Relaxed crystal structures

YAs (Fm-3m), relaxed in revTPSS:
{"group": "Fm-3m", "cell": {"a": 5.794}, "sites": [["Y", "4a", 0, 0, 0], ["As", "4b", 0.5, 0.5, 0.5]]}

ThAs (Fm-3m), no spin, relaxed in r2SCAN:
{"group": "Fm-3m", "cell": {"a": 6.012}, "sites": [["Th", "4a", 0, 0, 0], ["As", "4b", 0.5, 0.5, 0.5]]}
